Relaxed crystal structures

Zn2OS (R3m), relaxed in r2SCAN+rVV10:
{"group": "R3m", "cell": {"a": 3.507, "c": 17.242}, "sites": [["Zn", "3a", 0, 0, 0], ["Zn", "3a", 0, 0, 0.4769], ["O", "3a", 0, 0, 0.1132], ["S", "3a", 0, 0, 0.6104]]}

Zn2OS (Pna21), relaxed in r2SCAN+rVV10:
{"group": "Pna2_1", "cell": {"a": 6.085, "b": 6.94, "c": 5.71}, "sites": [["O", "4a", 0.0732, 0.1278, 0], ["S", "4a", 0.4026, 0.1209, 0.5009], ["Zn", "4a", 0.3868, 0.149, 0.9066], ["Zn", "4a", 0.0538, 0.1012, 0.3444]]}

Zn2OS (P3), relaxed in r2SCAN+rVV10:
{"group": "P3", "cell": {"a": 6.494, "c": 20.172}, "sites": [["O", "1a", 0, 0, 0.015], ["O", "3d", 0.4747, -0.0006, -0.0093], ["Zn", "1b", "1/3", "2/3", 0.0212], ["Zn", "3d", 0.8569, 0.6631, 0.0234], ["O", "1b", "1/3", "2/3", 0.1212], ["O", "3d", 0.8301, 0.6595, 0.1228], ["Zn", "1a", 0, 0, 0.1437], ["Zn", "3d", 0.5006, 0.0013, 0.1503], ["O", "1a", 0, 0, 0.2471], ["O", "3d", 0.5212, 0.0016, 0.2496], ["Zn", "1b", "1/3", "2/3", 0.2683], ["Zn", "3d", 0.8166, 0.6718, 0.2793], ["S", "3d", 0.6789, 0.6702, 0.3904], ["Zn", "1a", 0, 0, 0.4365], ["Zn", "1b", "1/3", "2/3", 0.427], ["Zn", "1c", "2/3", "1/3", 0.4347], ["S", "1a", 0, 0, 0.5491], ["S", "1b", "1/3", "2/3", 0.5432], ["S", "1c", "2/3", "1/3", 0.5487], ["Zn", "3d", 0.6645, -0.0033, 0.5876], ["S", "3d", 0.6718, -0.0008, 0.7022], ["Zn", "1a", 0, 0, 0.7506], ["Zn", "1b", "1/3", "2/3", 0.739], ["Zn", "1c", "2/3", "1/3", 0.7389], ["S", "1a", 0, 0, 0.8668], ["S", "1b", "1/3", "2/3", 0.8526], ["S", "1c", "2/3", "1/3", 0.8527], ["Zn", "3d", 0.3535, -0.0009, 0.8982]]}

Zn2OS (P21), relaxed in r2SCAN+rVV10:
{"group": "P2_1", "cell": {"a": 5.496, "b": 5.272, "c": 43.01, "beta": 89.81}, "sites": [["Zn", "2a", 0.5825, 0.0059, 0.019], ["O", "2a", 0.5791, 0.3802, 0.0187], ["Zn", "2a", 0.9157, 0.5067, 0.0188], ["O", "2a", 0.9191, 0.8805, 0.0187], ["Zn", "2a", 0.0819, 0.0063, 0.0563], ["O", "2a", 0.0767, 0.3804, 0.0564], ["Zn", "2a", 0.4131, 0.5063, 0.0561], ["O", "2a", 0.4188, 0.8803, 0.0567], ["Zn", "2a", 0.5819, 0.004, 0.0946], ["O", "2a", 0.5714, 0.3792, 0.094], ["Zn", "2a", 0.9082, 0.5065, 0.0937], ["O", "2a", 0.9182, 0.8792, 0.0935], ["Zn", "2a", 0.0813, 0, 0.1321], ["O", "2a", 0.0622, 0.3746, 0.1318], ["Zn", "2a", 0.3953, 0.5094, 0.1301], ["O", "2a", 0.4208, 0.8815, 0.1327], ["Zn", "2a", 0.6006, 0.0102, 0.1697], ["O", "2a", 0.54, 0.3796, 0.1694], ["Zn", "2a", 0.8787, 0.5059, 0.1674], ["O", "2a", 0.9161, 0.8616, 0.1671], ["Zn", "2a", 0.3394, 0.5294, 0.201], ["S", "2a", -0.0033, 0.3514, 0.2188], ["S", "2a", 0.509, 0.8779, 0.2211], ["Zn", "2a", 0.776, 0.6266, 0.2502], ["Zn", "2a", 0.2487, 0.1115, 0.2518], ["S", "2a", 0.0049, 0.8707, 0.2835], ["S", "2a", 0.5079, 0.3744, 0.2811], ["Zn", "2a", 0.2605, 0.6177, 0.3134], ["Zn", "2a", 0.7495, 0.1261, 0.3133], ["S", "2a", 0.0046, 0.3713, 0.3444], ["S", "2a", 0.5044, 0.8719, 0.3446], ["Zn", "2a", 0.7549, 0.6221, 0.3755], ["Zn", "2a", 0.2523, 0.1209, 0.3756], ["S", "2a", 0.0027, 0.8713, 0.4068], ["S", "2a", 0.5028, 0.3716, 0.4066], ["Zn", "2a", 0.2524, 0.6209, 0.4378], ["Zn", "2a", 0.7512, 0.1216, 0.4378], ["S", "2a", 0.0009, 0.3713, 0.4689], ["S", "2a", 0.5009, 0.8713, 0.4689], ["Zn", "2a", 0.7503, 0.6212, 0.5]]}

Zn2OS (P3), relaxed in r2SCAN+rVV10:
{"group": "P3", "cell": {"a": 6.537, "c": 31.628}, "sites": [["O", "1a", 0, 0, 0.0094], ["O", "3d", 0.4744, 0.0007, -0.0086], ["Zn", "1b", "1/3", "2/3", 0.0097], ["Zn", "3d", 0.8568, 0.6616, 0.0127], ["O", "1b", "1/3", "2/3", 0.0726], ["O", "3d", 0.8353, 0.6561, 0.0761], ["Zn", "1a", 0, 0, 0.0863], ["Zn", "3d", 0.4896, -0.0054, 0.0929], ["O", "1a", 0, 0, 0.1527], ["O", "3d", 0.4952, -0.0076, 0.1559], ["Zn", "1b", "1/3", "2/3", 0.1767], ["Zn", "3d", 0.8347, 0.6673, 0.1697], ["O", "1b", "1/3", "2/3", 0.2419], ["O", "3d", 0.8269, 0.6621, 0.2331], ["Zn", "1a", 0, 0, 0.2462], ["Zn", "3d", 0.5112, 0.0131, 0.2539], ["S", "1a", 0, 0, 0.3183], ["O", "3d", 0.5225, 0.0078, 0.3183], ["Zn", "1b", "1/3", "2/3", 0.3224], ["Zn", "3d", 0.7985, 0.6377, 0.3442], ["S", "3d", 0.6766, 0.6616, 0.4139], ["Zn", "1a", 0, 0, 0.441], ["Zn", "1b", "1/3", "2/3", 0.4349], ["Zn", "1c", "2/3", "1/3", 0.4445], ["S", "1a", 0, 0, 0.5138], ["S", "1b", "1/3", "2/3", 0.5096], ["S", "1c", "2/3", "1/3", 0.5162], ["Zn", "3d", 0.6626, -0.0067, 0.5384], ["S", "3d", 0.6657, -0.0021, 0.6115], ["Zn", "3d", 0.3342, 0.0012, 0.637], ["S", "3d", 0.3356, 0.0003, 0.7102], ["Zn", "3d", 0.6699, -0.0002, 0.7356], ["S", "3d", 0.6732, 0, 0.8086], ["Zn", "1a", 0, 0, 0.8395], ["Zn", "1b", "1/3", "2/3", 0.831], ["Zn", "1c", "2/3", "1/3", 0.8313], ["S", "1a", 0, 0, 0.9137], ["S", "1b", "1/3", "2/3", 0.9037], ["S", "1c", "2/3", "1/3", 0.9038], ["Zn", "3d", 0.355, -0.0003, 0.9326]]}

Zn2OS (P41212), relaxed in r2SCAN+rVV10:
{"group": "P4_12_12", "cell": {"a": 5.977, "c": 7.038}, "sites": [["O", "4a", 0.3075, 0.3075, 0], ["S", "4a", 0.6846, 0.6846, 0], ["Zn", "8b", 0.2039, 0.1444, 0.2235]]}

Zn2OS (P21), relaxed in r2SCAN+rVV10:
{"group": "P2_1", "cell": {"a": 5.497, "b": 5.3, "c": 42.261, "beta": 90.05}, "sites": [["Zn", "2a", 0.834, 0.0138, -0.0006], ["O", "2a", 0.83, 0.3861, -0.0001], ["Zn", "2a", 0.3342, 0.0131, 0.0384], ["O", "2a", 0.3293, 0.3857, 0.0387], ["Zn", "2a", 0.6654, 0.5133, 0.038], ["O", "2a", 0.6699, 0.8854, 0.0374], ["Zn", "2a", 0.8374, 0.0137, 0.0752], ["O", "2a", 0.8272, 0.3854, 0.0763], ["Zn", "2a", 0.1634, 0.5131, 0.0768], ["O", "2a", 0.173, 0.8856, 0.0767], ["Zn", "2a", 0.3403, 0.0111, 0.1151], ["O", "2a", 0.32, 0.3838, 0.1155], ["Zn", "2a", 0.6572, 0.5099, 0.1143], ["O", "2a", 0.6743, 0.8808, 0.1128], ["Zn", "2a", 0.8447, 0.0019, 0.1503], ["O", "2a", 0.8103, 0.3721, 0.1526], ["Zn", "2a", 0.144, 0.5111, 0.1528], ["O", "2a", 0.1866, 0.8818, 0.1537], ["Zn", "2a", 0.3126, 0.005, 0.195], ["O", "2a", 0.2711, 0.3774, 0.1935], ["Zn", "2a", 0.6222, 0.4548, 0.1914], ["S", "2a", 0.7168, 0.8702, 0.1977], ["Zn", "2a", 0.0674, 0.5442, 0.2258], ["S", "2a", 0.7398, 0.3527, 0.2471], ["S", "2a", 0.2498, 0.8783, 0.2483], ["Zn", "2a", 0.5165, 0.6269, 0.2782], ["Zn", "2a", -0.0114, 0.1098, 0.2797], ["S", "2a", 0.7472, 0.8692, 0.3121], ["S", "2a", 0.25, 0.3733, 0.3093], ["Zn", "2a", 0.0042, 0.616, 0.3423], ["Zn", "2a", 0.493, 0.1261, 0.3422], ["S", "2a", 0.7491, 0.3704, 0.3737], ["S", "2a", 0.2489, 0.8712, 0.3738], ["Zn", "2a", 0.5006, 0.6219, 0.4053], ["Zn", "2a", -0.0021, 0.1199, 0.4054], ["S", "2a", 0.7494, 0.8707, 0.437], ["S", "2a", 0.2496, 0.371, 0.4367], ["Zn", "2a", 0.0004, 0.6202, 0.4684], ["Zn", "2a", 0.4991, 0.1215, 0.4684], ["S", "2a", 0.75, 0.3708, 0.5]]}

Zn2OS (P21), no spin, relaxed in r2SCAN+rVV10:
{"group": "P2_1", "cell": {"a": 5.504, "b": 5.281, "c": 25.789, "beta": 89.69}, "sites": [["Zn", "2a", 0.5866, 0.004, 0.0327], ["O", "2a", 0.5724, 0.3785, 0.0309], ["Zn", "2a", 0.9089, 0.5066, 0.0309], ["O", "2a", 0.9221, 0.8788, 0.0305], ["Zn", "2a", 0.0835, 0.0004, 0.095], ["O", "2a", 0.0632, 0.3742, 0.0945], ["Zn", "2a", 0.3957, 0.5089, 0.0911], ["O", "2a", 0.4222, 0.8805, 0.0958], ["Zn", "2a", 0.6013, 0.0103, 0.1575], ["O", "2a", 0.5403, 0.379, 0.1566], ["Zn", "2a", 0.8782, 0.5061, 0.1536], ["O", "2a", 0.9161, 0.8612, 0.153], ["Zn", "2a", 0.3387, 0.5285, 0.2093], ["S", "2a", -0.0039, 0.3509, 0.2391], ["S", "2a", 0.5074, 0.8766, 0.2429], ["Zn", "2a", 0.7749, 0.6261, 0.2913], ["Zn", "2a", 0.2472, 0.1111, 0.294], ["S", "2a", 0.0028, 0.8703, 0.3468], ["S", "2a", 0.506, 0.374, 0.3427], ["Zn", "2a", 0.2585, 0.6177, 0.3965], ["Zn", "2a", 0.7465, 0.1254, 0.3964], ["S", "2a", 0.0016, 0.371, 0.4479], ["S", "2a", 0.5012, 0.8718, 0.4486], ["Zn", "2a", 0.7526, 0.6213, 0.4999]]}
